Relaxed point defects in In2AsP (P-4m2)

Each is one defect in a periodic cell, named by the atoms that it adds and removes. Nearby atoms may have rearranged, and its site needn't be the most stable one. Unless it was free, the lattice is the bulk crystal's, which may come from another functional.

One interstitial H atom (As12HIn24P12, charge +1), loosely relaxed in r2SCAN+rVV10:
49
Lattice="-4.2312 -8.4625 -5.9804 4.2312 -8.4625 5.9804 -8.4625 4.2312 5.9804" pbc="T T T"
P -6.362 -6.342 -2.992
H -2.203 -7.115 -2.276
In -2.132 -12.75 -1.574
In -6.362 -8.474 -1.586
In -6.351 -4.229 -1.551
In -2.112 -4.103 -1.498
In -2.106 -9.014 -1.192
As -4.224 -12.692 0.002
As -4.293 -8.477 0.039
As -8.465 -4.241 -0.005
As -4.241 -4.232 0
In -0.095 -14.773 1.464
In -8.414 -6.354 1.522
In -8.381 -2.115 1.492
In -4.236 -2.115 1.537
In -0.043 -2.106 1.531
In -4.267 -10.61 1.587
In 0.018 -10.591 1.585
In -4.195 -6.331 1.551
In -0.024 -6.318 1.551
P -10.593 -1.813 2.8
P -10.577 -6.424 2.92
P -6.376 -10.59 3.012
P -2.12 -10.577 2.989
P -6.324 -6.364 2.978
P -2.107 -6.346 3.004
P -6.336 -2.116 3.003
P -2.126 -2.131 2.988
In -6.357 -12.704 4.441
In -6.341 -8.47 4.436
In -2.109 -8.467 4.435
In 2.106 -8.435 4.439
In -6.312 -4.253 4.4
In -2.11 -4.231 4.449
In -6.337 0.011 4.431
As -8.48 -8.417 5.942
As -0.002 -8.462 5.983
As 4.223 -8.459 5.977
As -4.223 -8.45 5.969
As -8.392 -4.23 6.014
As -4.227 -4.234 5.978
As -8.447 0.009 5.978
As -4.221 -0.004 5.969
In -4.22 -6.343 7.517
In -0.015 -6.348 7.518
In -4.229 -2.117 7.506
P -6.351 -2.132 8.939
P -6.327 -6.293 8.971
P -2.119 -6.344 8.971

One interstitial H atom (As12HIn24P12, charge -1), relaxed in r2SCAN+rVV10:
49
Lattice="-4.2312 -8.4625 -5.9804 4.2312 -8.4625 5.9804 -8.4625 4.2312 5.9804" pbc="T T T"
In -4.186 -6.549 -4.304
H -4.053 -8.429 -3.037
P -6.369 -6.324 -2.985
In -2.34 -8.448 -1.744
In -6.258 -8.47 -1.594
In -2.044 -12.743 -1.535
In -6.323 -4.22 -1.541
In -2.045 -4.162 -1.531
As -8.41 -8.47 -0.052
As -0.13 -8.461 -0.095
As -4.205 -12.686 -0.025
As -8.446 -4.222 -0.003
As -4.194 -4.242 -0.012
As 0.027 -12.814 0.059
As -4.236 -8.46 0.068
In 0.007 -10.586 1.44
In 0.016 -6.346 1.447
In -8.407 -6.374 1.507
In -8.412 -2.08 1.513
In -4.207 -2.127 1.532
In -4.198 -10.59 1.554
In -4.205 -6.336 1.574
In 0.056 -1.963 1.641
P -6.326 -10.577 2.966
P -2.071 -10.587 2.973
P -10.478 -6.427 2.983
P -6.326 -6.336 3.002
P -2.064 -6.342 2.971
P -6.318 -2.104 2.984
P -2.112 -2.147 2.988
P -10.475 -2.003 2.985
In -6.306 -12.701 4.38
In -6.363 -8.467 4.441
In -2.068 -8.462 4.398
In 2.142 -8.46 4.364
In -6.407 -4.216 4.449
In -2.108 -4.246 4.43
In -6.34 0.01 4.444
As -4.192 -8.448 5.927
As 0.047 -8.476 5.955
As -4.243 -4.229 5.956
As -8.425 0.095 6.021
In -4.216 -6.346 7.497
In 0.022 -6.347 7.483
In -4.211 -2.105 7.491
P -2.091 -6.359 8.931
P -6.35 -6.336 8.913
P -6.344 -2.118 8.917
As -4.197 -4.239 11.858

One interstitial S atom (As12In24P12S, charge -2), relaxed in r2SCAN+rVV10:
49
Lattice="-4.2312 -8.4625 -5.9804 4.2312 -8.4625 5.9804 -8.4625 4.2312 5.9804" pbc="T T T"
S -4.204 -8.473 -2.984
P -6.495 -6.226 -3.012
In -2.145 -8.469 -1.56
In -6.282 -8.443 -1.587
In -2.063 -12.763 -1.547
In -6.427 -4.215 -1.517
In -2.094 -4.194 -1.535
As -4.224 -12.63 -0.028
As -8.42 -8.474 -0.04
As -0.023 -8.46 0.021
As -4.256 -4.297 -0.033
As -8.519 -4.216 0.049
As -4.214 -8.421 0.198
In -0.05 -10.616 1.507
In -8.396 -6.392 1.542
In -0.002 -6.308 1.502
In -4.268 -2.198 1.503
In -8.437 -2.047 1.548
In -0.013 -14.884 1.569
In -4.216 -10.556 1.606
In 0.018 -2.078 1.582
In -4.185 -6.323 1.659
P 2.048 -10.607 2.944
P -6.352 -10.575 3.001
P -2.1 -10.571 3.03
P -10.433 -6.482 3.004
P -6.32 -6.307 3.041
P -2.043 -6.314 3.03
P -2.239 -2.217 2.967
P -6.338 -2.115 2.982
P -10.468 -1.997 2.997
In 2.084 -8.484 4.322
In -6.366 -12.721 4.392
In -6.348 -8.453 4.438
In -2.054 -8.441 4.421
In -6.335 0 4.426
In -6.363 -4.197 4.476
In -2.143 -4.219 4.457
As -4.193 -8.441 5.927
As -8.444 -8.521 6
As 0.034 -8.48 5.98
As -4.242 -4.241 6.022
As -8.445 0.045 5.977
In -4.28 -6.372 7.53
In -0.054 -6.299 7.459
In -4.226 -2.095 7.52
P -2.142 -6.371 8.926
P -6.366 -2.128 8.922
As -4.284 -4.262 11.768

One interstitial S atom (As12In24P12S), loosely relaxed in r2SCAN+rVV10:
49
Lattice="-4.2312 -8.4625 -5.9804 4.2312 -8.4625 5.9804 -8.4625 4.2312 5.9804" pbc="T T T"
P -6.352 -6.323 -3.025
P -2.16 -6.03 -2.966
In -6.251 -8.489 -1.695
In -6.382 -4.222 -1.552
In -2.208 -3.952 -1.588
In -2.105 -12.651 -1.424
In -2.14 -7.834 -1.131
As -4.271 -12.658 0.027
As 0.022 -12.703 0.045
As -8.483 -4.291 -0.013
As -4.267 -4.199 -0.003
As -0.023 -0.049 0.009
As -4.33 -8.405 0.098
As 0.04 -8.41 0.105
In -8.351 -6.557 1.336
In -0.103 -2.333 1.335
In -0.047 -10.576 1.55
In -4.258 -2.088 1.519
In 0.015 -14.863 1.559
In -4.254 -10.563 1.587
In -4.294 -6.274 1.609
In 0.024 -6.312 1.639
In -8.54 -2.19 1.572
P -10.581 -6.845 2.572
S -10.548 -4.746 2.713
P -2.094 -2.161 2.905
P -6.38 -2.115 2.936
P -6.383 -10.573 3.003
P -2.136 -10.557 3.007
P -6.421 -6.325 3.006
P -2.138 -6.323 3.009
In -6.378 -12.699 4.438
In -6.363 -8.446 4.433
In 2.125 -8.338 4.436
In -6.416 -4.187 4.41
In -2.145 -4.205 4.44
In -6.364 -0.011 4.38
In -2.142 -8.441 4.452
As -8.541 -0.176 5.807
As -4.154 -0.167 5.776
As -4.28 -4.259 5.948
As -4.258 -8.519 5.985
As -0.005 -8.427 5.965
In -4.257 -6.376 7.483
In -0.034 -6.337 7.528
In -4.236 -2.145 7.489
P -6.371 -6.152 8.918
P -2.157 -6.342 8.953
P -6.309 -2.002 8.998

One interstitial S atom (As12In24P12S, charge -1, atomic moments summing to 0.6 μB), relaxed in r2SCAN+rVV10:
49
Lattice="-4.2312 -8.4625 -5.9804 4.2312 -8.4625 5.9804 -8.4625 4.2312 5.9804" pbc="T T T"
S -4.21 -8.466 -2.973
P -6.519 -6.222 -3.026
In -6.418 -8.47 -1.667
In -2.054 -8.473 -1.596
In -2.046 -12.769 -1.523
In -6.457 -4.195 -1.547
In -2.075 -4.169 -1.515
As -4.274 -4.274 -0.087
As -4.265 -8.47 0.033
As -8.499 -4.206 0.072
In -4.239 -10.6 1.528
In -0.02 -10.584 1.545
In -8.374 -6.393 1.535
In -4.191 -6.339 1.523
In 0.032 -6.334 1.538
In -4.294 -2.209 1.488
In -8.425 -2.03 1.547
In 0.051 -2.161 1.634
In 0.004 -14.757 1.652
P -2.247 -2.24 2.935
P -6.344 -10.573 2.998
P -2.136 -10.563 2.979
P 2.079 -10.561 3.003
P -10.405 -6.487 3.015
P -2.082 -6.35 2.964
P -6.281 -6.329 2.994
P -6.339 -2.114 2.993
P -10.445 -1.981 3.023
In -6.345 -12.696 4.448
In -6.324 -8.445 4.432
In -2.085 -8.447 4.399
In -2.176 -4.26 4.412
In -6.34 -4.221 4.445
In -6.343 0.002 4.43
In 2.097 -8.472 4.458
As -4.193 -8.422 5.946
As -0.017 -4.211 5.904
As -8.417 -8.472 6.008
As -0.023 -8.478 5.998
As -8.445 -4.23 6.003
As -4.239 -4.242 6.01
As -8.433 0.017 5.999
As -4.221 -0.023 5.962
In -4.281 -6.349 7.544
In -0.1 -6.295 7.468
In -4.228 -2.116 7.53
P -2.166 -6.343 8.972
P -6.336 -2.156 8.977
As -4.238 -4.215 11.934

One interstitial O atom (As12In24OP12, charge -2), relaxed in r2SCAN+rVV10:
49
Lattice="-4.2312 -8.4625 -5.9804 4.2312 -8.4625 5.9804 -8.4625 4.2312 5.9804" pbc="T T T"
In -4.227 -6.629 -4.248
O -4.201 -8.47 -2.988
P -6.454 -6.257 -3.003
In -6.053 -8.458 -1.73
In -2.36 -8.468 -1.727
In -2.046 -12.754 -1.518
In -6.381 -4.212 -1.523
In -2.043 -4.175 -1.493
As -8.308 -8.476 -0.125
As -0.145 -8.455 -0.063
As -4.229 -12.659 -0.024
As -4.236 -4.26 -0.013
As -8.489 -4.227 0.035
As 0.003 -12.848 0.103
As 0.033 -4.079 0.09
As -4.212 -8.439 0.157
In -0.036 -10.601 1.449
In -0.006 -6.313 1.449
In -8.407 -6.429 1.495
In -8.44 -2.079 1.549
In -4.267 -2.15 1.531
In -4.229 -10.58 1.589
In -4.217 -6.319 1.629
In 0.029 -1.855 1.74
P 2.055 -10.592 2.949
P -6.361 -10.575 2.991
P -2.1 -10.577 3.001
P -10.448 -6.46 2.998
P -6.348 -6.334 3.034
P -2.066 -6.327 3.002
P -2.202 -2.202 2.98
P -6.348 -2.102 3.009
P -10.486 -2.002 3.017
In 2.094 -8.462 4.336
In -6.345 -12.707 4.4
In -2.092 -8.45 4.412
In -6.401 -8.468 4.473
In -6.425 -4.217 4.481
In -2.145 -4.24 4.459
In -6.331 0.007 4.498
As -4.216 -8.452 5.945
As 0.017 -8.474 5.966
As -4.267 -4.24 5.999
In -4.266 -6.359 7.532
In -0.044 -6.326 7.478
In -4.228 -2.063 7.475
P -2.132 -6.37 8.949
P -6.364 -2.112 8.909
As -4.261 -4.249 11.81

One interstitial O atom (As12In24OP12), loosely relaxed in r2SCAN+rVV10:
49
Lattice="-4.2312 -8.4625 -5.9804 4.2312 -8.4625 5.9804 -8.4625 4.2312 5.9804" pbc="T T T"
P -2.139 -10.777 -2.987
P -6.344 -6.308 -2.994
O -2.108 -7.708 -2.931
In -2.172 -12.852 -1.57
In -6.341 -8.43 -1.554
In -2.089 -4.3 -1.502
In -6.358 -4.216 -1.521
In -2.123 -8.945 -1.257
As -0.007 -16.865 0.039
As -4.24 -12.679 0.028
As -8.454 -8.373 0.001
As -4.226 -4.201 0.007
As -8.468 -4.14 0.027
As -4.28 -8.452 0.073
In -0.076 -14.63 1.431
In -8.382 -1.907 1.417
In 0.015 -6.274 1.534
In -4.256 -10.573 1.601
In 0.032 -10.544 1.582
In -8.494 -6.256 1.567
In -4.217 -6.293 1.56
In -4.234 -2.09 1.555
In -0.008 -2.045 1.579
P -10.574 -1.914 2.708
P -6.372 -10.563 3.022
P -2.103 -10.562 2.998
P -6.353 -6.301 2.97
P -2.084 -6.285 2.972
P -6.357 -2.062 2.982
P -2.123 -2.089 3.006
In 2.14 -8.544 4.448
In -6.352 -8.415 4.409
In -2.051 -8.412 4.379
In -6.365 -4.194 4.408
In -6.341 0.039 4.438
In -6.36 -12.671 4.477
In -2.115 -4.201 4.456
As -8.509 -8.323 5.881
As -4.18 -8.297 5.863
As 0.017 -8.443 5.984
As -8.423 -4.196 6.031
As -4.251 -4.152 5.966
As -8.438 0.07 6
In -4.225 -6.263 7.509
In -0.012 -6.331 7.541
In -4.224 -2.039 7.507
P -6.319 -6.423 8.984
P -2.126 -6.305 8.98
P -6.338 -2.227 8.952

One interstitial Ag atom (AgAs12In24P12, charge -1), relaxed in r2SCAN+rVV10:
49
Lattice="-4.2312 -8.4625 -5.9804 4.2312 -8.4625 5.9804 -8.4625 4.2312 5.9804" pbc="T T T"
Ag -4.233 -8.457 -3.027
P -6.372 -6.29 -2.996
In -2.15 -12.681 -1.55
In -6.489 -8.481 -1.533
In -2.011 -8.442 -1.473
In -6.409 -4.226 -1.523
In -2.157 -4.219 -1.548
As -4.246 -12.663 0.013
As -4.254 -8.462 -0.011
As -4.261 -4.262 -0.003
As -8.523 -4.232 0.003
In 0.004 -14.654 1.464
In 0.004 -2.256 1.462
In -8.458 -2.107 1.534
In -4.223 -2.142 1.523
In 0.009 -10.581 1.585
In -4.214 -10.539 1.568
In -4.19 -6.373 1.557
In -8.435 -6.331 1.569
In 0.018 -6.341 1.589
P -6.325 -10.569 3
P -2.102 -10.592 3.006
P -10.553 -6.359 2.991
P -6.305 -6.319 2.986
P -2.088 -6.342 3.013
P 2.129 -6.324 3.012
P -2.136 -2.208 2.985
P -10.551 -2.064 2.985
P -6.336 -2.133 2.969
In -6.41 -12.706 4.396
In -2.096 -8.47 4.413
In 2.109 -8.464 4.415
In -6.292 -8.44 4.392
In -6.334 -4.219 4.426
In -6.327 -0.019 4.377
In -2.153 -4.255 4.467
As -8.446 -8.373 5.903
As -8.459 -0.083 5.911
As -4.208 -8.461 5.962
As 0.006 -8.468 5.978
As 4.216 -8.456 5.975
As -8.397 -4.227 6.038
As -4.249 -4.234 6.022
As -4.291 -0.004 6.025
In -4.234 -6.369 7.53
In -0.002 -6.334 7.508
In -4.216 -2.126 7.566
P -6.335 -6.365 8.977
P -2.117 -6.365 8.956

One interstitial Ag atom (AgAs12In24P12, atomic moments summing to 0.6 μB), relaxed in r2SCAN+rVV10:
49
Lattice="-4.2312 -8.4625 -5.9804 4.2312 -8.4625 5.9804 -8.4625 4.2312 5.9804" pbc="T T T"
P -2.121 -10.567 -2.992
Ag -4.233 -8.453 -3.019
P -6.351 -6.328 -2.996
In -2.149 -12.678 -1.558
In -2.157 -4.234 -1.566
In -6.502 -8.472 -1.476
In -6.373 -4.229 -1.541
In -1.984 -8.45 -1.441
As -4.235 -12.684 0.009
As -4.244 -8.464 -0.008
As -8.486 -4.234 -0.006
As -4.246 -4.24 -0.006
In -0.003 -14.642 1.431
In -0.003 -2.267 1.432
In -4.207 -6.35 1.537
In -8.463 -2.12 1.531
In -4.224 -2.126 1.527
In -4.224 -10.566 1.551
In 0.008 -10.573 1.594
In 0.012 -6.352 1.597
In -8.454 -6.318 1.568
P -6.335 -10.575 2.995
P -2.114 -10.581 2.999
P -6.32 -6.331 2.977
P -2.108 -6.349 3.003
P 2.126 -6.339 3.019
P -2.119 -2.153 2.986
P -10.578 -2.106 2.977
P -6.34 -2.131 2.968
In -6.372 -12.699 4.419
In -2.114 -8.468 4.431
In 2.099 -8.466 4.44
In -6.297 -8.448 4.397
In -6.307 -4.226 4.417
In -2.122 -4.243 4.447
In -6.342 -0.015 4.378
As -8.45 -8.351 5.898
As -8.47 -0.105 5.907
As -4.223 -8.463 5.979
As -0.008 -8.463 5.985
As 4.222 -8.456 5.979
As -8.364 -4.229 6.04
As -4.224 -4.232 5.998
As -4.323 -0.003 6.046
In -4.232 -6.355 7.522
In -0.003 -6.342 7.519
In -4.227 -2.14 7.56
P -6.33 -6.353 8.981
P -2.12 -6.351 8.964

One interstitial Ag atom (AgAs24In48P24, charge +1), relaxed in r2SCAN+rVV10:
97
Lattice="8.4625 0 -11.9609 4.2312 12.6937 -5.9804 8.4625 4.2312 11.9609" pbc="T T T"
P 10.578 6.35 -14.95
In 10.57 8.455 -13.497
In 10.561 12.693 -13.493
In 14.811 12.691 -13.384
As 8.46 8.459 -11.958
As 12.686 8.464 -11.96
As 12.66 12.69 -11.935
In 8.397 2.163 -10.419
In 8.456 6.353 -10.414
In 12.705 6.352 -10.41
In 8.461 10.575 -10.423
In 12.702 10.567 -10.405
In 16.923 14.811 -10.407
P 6.346 6.34 -8.968
P 10.579 6.357 -8.985
P 6.35 10.559 -8.974
P 10.575 10.555 -8.978
P 14.814 10.576 -8.964
P 14.81 14.808 -8.965
P 10.576 2.14 -8.934
In 6.348 12.692 -7.579
In 10.675 12.692 -7.586
In 6.337 4.235 -7.517
In 10.579 4.289 -7.487
In 6.348 8.453 -7.527
In 10.586 8.455 -7.515
In 14.817 8.461 -7.518
In 14.823 12.693 -7.523
As 4.228 4.228 -5.977
As 8.45 4.226 -5.978
As 12.705 4.224 -5.976
As 8.459 8.44 -5.99
As 12.7 8.465 -5.982
As 8.541 12.691 -6.024
As 12.715 12.694 -5.966
As 16.929 12.69 -5.976
Ag 6.347 12.69 -4.46
In 4.228 2.117 -4.44
In 8.467 2.123 -4.426
In 4.226 6.338 -4.434
In 8.47 6.34 -4.43
In 12.684 6.353 -4.443
In 4.171 10.524 -4.433
In 8.531 10.527 -4.435
In 12.709 10.573 -4.434
In 16.928 10.577 -4.435
In 12.703 14.816 -4.431
In 16.917 14.801 -4.433
P 6.343 2.132 -2.996
P 6.347 6.331 -3.002
P 10.581 6.343 -2.987
P 14.805 6.362 -3.005
P 6.352 10.547 -2.954
P 10.607 10.578 -2.968
P 14.817 10.579 -2.987
P 10.6 14.807 -2.967
P 14.81 14.807 -2.984
P 19.019 14.808 -2.969
In 14.714 4.233 -1.608
In 2.112 4.239 -1.547
In 6.352 4.233 -1.532
In 10.571 4.231 -1.541
In 6.355 8.402 -1.504
In 10.59 8.454 -1.535
In 14.8 8.468 -1.544
In 10.601 12.693 -1.53
In 14.813 12.692 -1.541
As 4.223 4.249 -0.008
As 8.463 4.232 0.007
As 12.677 4.229 0.016
As 16.848 4.227 -0.045
As 8.479 8.465 0.009
As 12.699 8.46 0.008
As 16.924 8.478 -0.011
As 8.499 12.686 0.025
As 12.708 12.688 0.011
In 4.292 2.166 1.548
In 12.698 14.809 1.539
In 8.462 6.345 1.551
In 12.68 6.351 1.55
In 8.472 10.568 1.566
In 12.695 10.574 1.551
P 6.351 6.346 2.997
P 10.572 6.345 2.997
P 14.784 6.343 3.01
P 10.587 10.57 3.002
P 10.584 14.79 2.984
In 6.359 4.239 4.447
In 10.575 4.23 4.439
In 10.577 8.457 4.444
In 10.573 12.685 4.441
As 8.468 4.231 5.987
As 12.683 4.23 5.987
As 8.465 8.464 5.984
As 12.699 12.672 5.97
In 8.462 6.35 7.519
P 10.576 6.361 8.967

One interstitial Na atom (As24In48NaP24, charge +1), relaxed in r2SCAN+rVV10:
97
Lattice="8.4625 0 -11.9609 4.2312 12.6937 -5.9804 8.4625 4.2312 11.9609" pbc="T T T"
P 10.584 10.606 -14.961
In 10.591 8.514 -13.497
In 10.561 12.67 -13.453
In 14.809 12.694 -13.514
As 8.467 4.215 -11.969
As 12.703 8.464 -11.964
As 12.702 12.693 -11.96
In 8.468 6.337 -10.413
In 12.687 6.352 -10.419
In 8.496 10.55 -10.446
In 12.698 10.577 -10.411
In 16.919 14.812 -10.415
In 8.276 2.119 -10.295
P 10.578 2.118 -9.001
P 10.576 6.344 -8.972
P 10.579 10.573 -8.966
P 14.811 10.575 -8.971
In 6.34 12.513 -7.648
In 10.575 4.232 -7.529
In 6.329 4.254 -7.471
In 6.353 8.413 -7.515
In 10.587 8.455 -7.523
In 14.802 8.458 -7.53
In 10.578 12.697 -7.526
In 14.793 12.696 -7.539
As 8.466 4.23 -5.977
As 12.687 4.223 -5.985
As 8.467 8.461 -5.988
As 12.697 8.459 -5.983
As 8.448 12.703 -5.984
As 12.688 12.685 -5.98
As 16.909 12.717 -6.004
In 4.265 6.376 -4.464
In 16.881 10.599 -4.487
In 12.744 14.809 -4.459
In 4.225 2.12 -4.415
In 8.462 2.116 -4.436
In 12.691 6.346 -4.445
In 8.472 6.351 -4.434
In 4.241 10.59 -4.438
In 8.455 10.575 -4.442
In 12.696 10.571 -4.439
In 16.931 14.816 -4.442
P 19.03 10.695 -3.079
P 2.104 2.118 -2.956
P 6.35 2.116 -2.993
P 10.573 2.118 -2.994
P 6.352 6.348 -2.99
P 10.584 6.345 -2.993
P 14.802 6.345 -2.996
P 6.347 10.575 -2.991
P 10.575 10.573 -3.008
P 14.81 10.576 -2.989
P 14.828 14.808 -2.989
P 10.698 14.81 -2.904
In 2.114 4.416 -1.663
In 10.576 4.233 -1.551
In 14.798 4.236 -1.551
In 10.576 8.462 -1.554
In 14.799 8.458 -1.551
In 14.811 12.691 -1.553
In 6.35 4.229 -1.548
In 6.358 8.465 -1.542
In 10.583 12.648 -1.519
Na 2.12 2.114 0.002
As 4.22 4.223 0.001
As 8.461 4.235 -0.003
As 12.689 4.23 -0.002
As 16.926 4.252 -0.008
As 8.47 8.464 -0.003
As 12.69 8.464 -0.005
As 8.457 12.703 -0.005
As 12.702 12.663 -0.004
As 16.93 12.665 -0.019
In 12.632 6.349 1.527
In 8.452 6.351 1.537
In 8.455 10.581 1.536
In 12.649 14.789 1.506
In 12.687 10.563 1.553
In 4.415 2.117 1.666
P 14.803 14.692 2.902
P 6.342 6.343 2.981
P 10.551 6.348 2.999
P 14.809 10.548 2.986
P 10.568 10.578 2.984
P 10.572 14.809 2.991
P 14.684 6.346 3.074
In 10.574 4.229 4.434
In 10.564 8.47 4.432
In 10.568 12.691 4.426
In 6.36 4.272 4.476
As 8.481 4.24 5.999
As 12.666 4.231 6.006
As 8.457 8.458 5.975
As 12.662 8.467 6.001
As 12.69 12.717 5.96
In 8.457 6.358 7.535

One interstitial Cu atom (As24CuIn48P24, charge +1), relaxed in r2SCAN+rVV10:
97
Lattice="8.4625 0 -11.9609 4.2312 12.6937 -5.9804 8.4625 4.2312 11.9609" pbc="T T T"
In 10.568 8.459 -13.5
In 10.56 12.695 -13.5
In 14.812 12.693 -13.376
As 12.685 8.483 -11.965
As 12.656 12.692 -11.937
In 8.399 2.172 -10.423
In 8.455 6.356 -10.418
In 12.707 6.359 -10.422
In 8.46 10.577 -10.424
In 12.686 10.578 -10.392
In 16.928 14.821 -10.393
P 10.574 2.071 -8.989
P 10.581 6.335 -8.989
P 10.56 10.561 -8.957
P 14.807 10.577 -8.963
P 14.807 14.808 -8.961
In 6.343 12.694 -7.582
In 6.335 4.237 -7.518
In 10.575 4.233 -7.516
In 10.589 8.44 -7.514
In 6.345 8.456 -7.531
In 14.812 8.463 -7.518
In 10.587 12.692 -7.525
In 14.799 12.693 -7.52
As 8.452 4.209 -5.983
As 12.698 4.215 -5.988
As 8.457 8.44 -5.993
As 12.701 8.457 -5.972
As 4.246 12.696 -5.971
As 8.43 12.69 -5.96
As 12.685 12.694 -5.968
As 16.914 12.692 -5.979
In 4.228 2.119 -4.443
In 8.455 2.115 -4.411
In 4.225 6.341 -4.436
In 8.477 6.333 -4.44
In 12.689 6.338 -4.439
In 4.173 10.528 -4.442
In 8.519 10.529 -4.438
In 12.704 10.576 -4.435
In 16.925 10.58 -4.437
In 12.7 14.815 -4.434
In 16.914 14.803 -4.436
Cu 6.258 12.691 -4.289
P 6.327 2.126 -2.977
P 10.582 6.343 -2.987
P 14.813 6.348 -2.994
P 6.351 6.354 -3.008
P 6.349 10.619 -3.009
P 10.597 10.577 -2.976
P 14.814 10.581 -2.99
P 19.038 10.581 -2.991
P 10.591 14.807 -2.975
P 14.808 14.808 -2.986
P 19.021 14.81 -2.977
In 2.114 4.238 -1.55
In 14.78 4.234 -1.554
In 14.794 8.467 -1.551
In 6.357 4.248 -1.537
In 10.585 4.232 -1.539
In 6.346 8.459 -1.536
In 10.588 8.456 -1.538
In 10.596 12.693 -1.537
In 14.809 12.694 -1.544
As 4.227 4.249 -0.013
As 8.471 4.233 0.003
As 12.695 4.231 0.018
As 8.467 8.477 -0.007
As 12.695 8.461 0.007
As 16.92 8.482 -0.018
As 8.502 12.696 0.03
As 12.702 12.688 0.006
As 16.921 12.694 -0.001
In 4.281 2.162 1.542
In 8.453 6.353 1.538
In 12.678 6.352 1.549
In 12.691 10.575 1.547
In 12.693 14.809 1.535
In 8.465 10.571 1.563
P 6.348 6.35 2.993
P 14.788 6.347 3.005
P 10.564 6.351 2.987
P 10.582 10.571 2.997
P 14.807 10.573 2.99
P 10.593 14.804 3
P 14.807 14.795 2.982
In 6.356 4.239 4.441
In 10.569 4.235 4.432
In 10.574 8.459 4.442
In 10.562 12.686 4.438
As 8.465 4.232 5.984
As 12.68 4.232 5.981
As 8.463 8.467 5.982
As 12.689 8.462 5.981
As 12.692 12.676 5.965
In 8.459 6.353 7.514
P 10.574 6.36 8.962

One interstitial F atom (As12FIn24P12, atomic moments summing to 0.5 μB), loosely relaxed in r2SCAN+rVV10:
49
Lattice="-4.2312 -8.4625 -5.9804 4.2312 -8.4625 5.9804 -8.4625 4.2312 5.9804" pbc="T T T"
As -4.245 -8.446 -5.961
P -6.361 -6.335 -2.991
F -2.051 -7.312 -2.525
In -2.158 -12.726 -1.594
In -6.354 -8.454 -1.56
In -6.35 -4.222 -1.542
In -2.107 -4.121 -1.521
In -2.124 -8.955 -1.211
As -0.059 -12.631 -0.079
As -8.46 -8.446 -0.001
As -8.46 -4.222 0.011
As -4.232 -4.234 -0.002
As -4.304 -8.5 0.08
In -8.37 -2.044 1.447
In -0.086 -14.746 1.467
In 0.003 -6.321 1.503
In -4.234 -2.117 1.539
In -0.044 -2.102 1.537
In -4.267 -10.622 1.608
In 0.055 -10.623 1.591
In -8.446 -6.334 1.55
In -4.213 -6.333 1.552
P -10.574 -1.325 2.418
P -10.605 -6.432 2.935
P -6.374 -10.59 3.035
P -2.102 -10.577 2.984
P -6.335 -6.348 2.988
P -2.081 -6.3 2.955
P -6.341 -2.106 2.99
P -2.128 -2.111 2.997
In -2.061 -8.42 4.364
In 2.115 -8.389 4.445
In -6.347 -4.233 4.417
In -2.12 -4.221 4.449
In -6.341 0.015 4.425
In -6.363 -12.702 4.469
In -6.343 -8.455 4.459
As -4.153 -8.388 5.888
As 0.002 -8.456 5.981
As -8.401 -4.27 6.046
As -4.238 -4.219 5.977
As -0.004 -4.231 5.985
As -8.45 0.025 5.965
In -4.242 -6.339 7.516
In -0.021 -6.348 7.526
In -4.219 -2.105 7.514
P -6.353 -2.109 8.933
P -2.127 -6.333 8.974
P -6.32 -6.246 9.006

One interstitial F atom (As24FIn48P24, charge -1), relaxed in r2SCAN+rVV10:
97
Lattice="8.4625 0 -11.9609 4.2312 12.6937 -5.9804 8.4625 4.2312 11.9609" pbc="T T T"
F 12.695 12.687 -14.956
In 10.705 12.693 -13.586
In 14.684 12.691 -13.59
In 10.56 8.438 -13.497
As 12.693 8.469 -11.967
As 8.531 12.694 -12.002
As 8.465 4.167 -11.919
As 8.455 8.449 -11.946
As 12.697 12.698 -11.874
In 8.454 6.317 -10.427
In 12.688 6.354 -10.423
In 8.466 10.599 -10.443
In 12.694 10.571 -10.39
In 16.921 14.777 -10.444
In 8.461 1.992 -10.342
P 10.629 2.167 -8.971
P 6.345 6.363 -8.969
P 10.574 6.356 -8.977
P 10.566 10.575 -8.966
P 14.821 10.567 -8.965
In 6.359 12.694 -7.561
In 6.332 4.256 -7.521
In 10.593 4.253 -7.518
In 6.321 8.473 -7.511
In 10.571 8.463 -7.53
In 14.816 8.46 -7.516
In 10.57 12.693 -7.521
In 14.81 12.692 -7.532
As 4.227 4.246 -5.972
As 8.462 4.228 -5.985
As 12.699 4.235 -5.966
As 8.46 8.455 -5.992
As 12.69 8.468 -5.986
As 8.455 12.695 -5.978
As 12.695 12.696 -5.984
As 16.925 12.686 -5.995
As 4.231 8.528 -5.939
In 4.238 2.102 -4.466
In 8.464 2.132 -4.404
In 8.46 6.345 -4.442
In 4.225 6.38 -4.45
In 12.692 6.359 -4.436
In 8.487 10.567 -4.445
In 12.707 10.582 -4.436
In 16.931 10.583 -4.433
In 4.232 10.704 -4.357
In 12.696 14.811 -4.434
In 16.905 14.795 -4.443
P 2.131 2.123 -3.007
P 6.335 2.119 -2.983
P 10.592 2.126 -2.981
P 2.118 6.33 -2.987
P 6.344 6.336 -2.998
P 10.575 6.35 -2.988
P 14.804 6.362 -2.997
P 6.404 10.521 -2.993
P 10.594 10.584 -2.991
P 14.817 10.573 -2.986
P 10.588 14.806 -2.987
P 14.801 14.811 -2.985
P 18.987 14.753 -2.99
In 14.798 4.227 -1.581
In 2.091 4.222 -1.53
In 6.343 4.233 -1.545
In 10.589 4.238 -1.531
In 6.362 8.44 -1.538
In 10.575 8.471 -1.544
In 14.837 8.462 -1.519
In 10.552 12.694 -1.526
In 14.811 12.693 -1.539
As 8.397 12.687 -0.05
As 4.23 4.24 -0.009
As 8.461 4.232 0
As 12.704 4.235 0.007
As 8.469 8.459 0.015
As 12.691 8.473 -0.009
As 12.687 12.693 -0.005
In 4.251 2.132 1.54
In 12.672 6.366 1.543
In 8.465 10.606 1.527
In 12.691 10.583 1.548
In 12.694 14.809 1.542
In 8.458 6.344 1.554
P 6.339 6.344 2.993
P 10.566 6.34 3
P 14.757 6.4 2.99
P 10.573 10.583 2.991
P 10.566 14.793 2.972
P 14.819 14.801 2.973
In 6.347 4.229 4.442
In 10.581 8.467 4.437
In 10.613 4.229 4.46
In 10.606 12.696 4.453
As 8.47 4.231 5.976
As 8.465 8.46 5.985
In 8.467 6.344 7.527
As 8.463 4.23 11.866
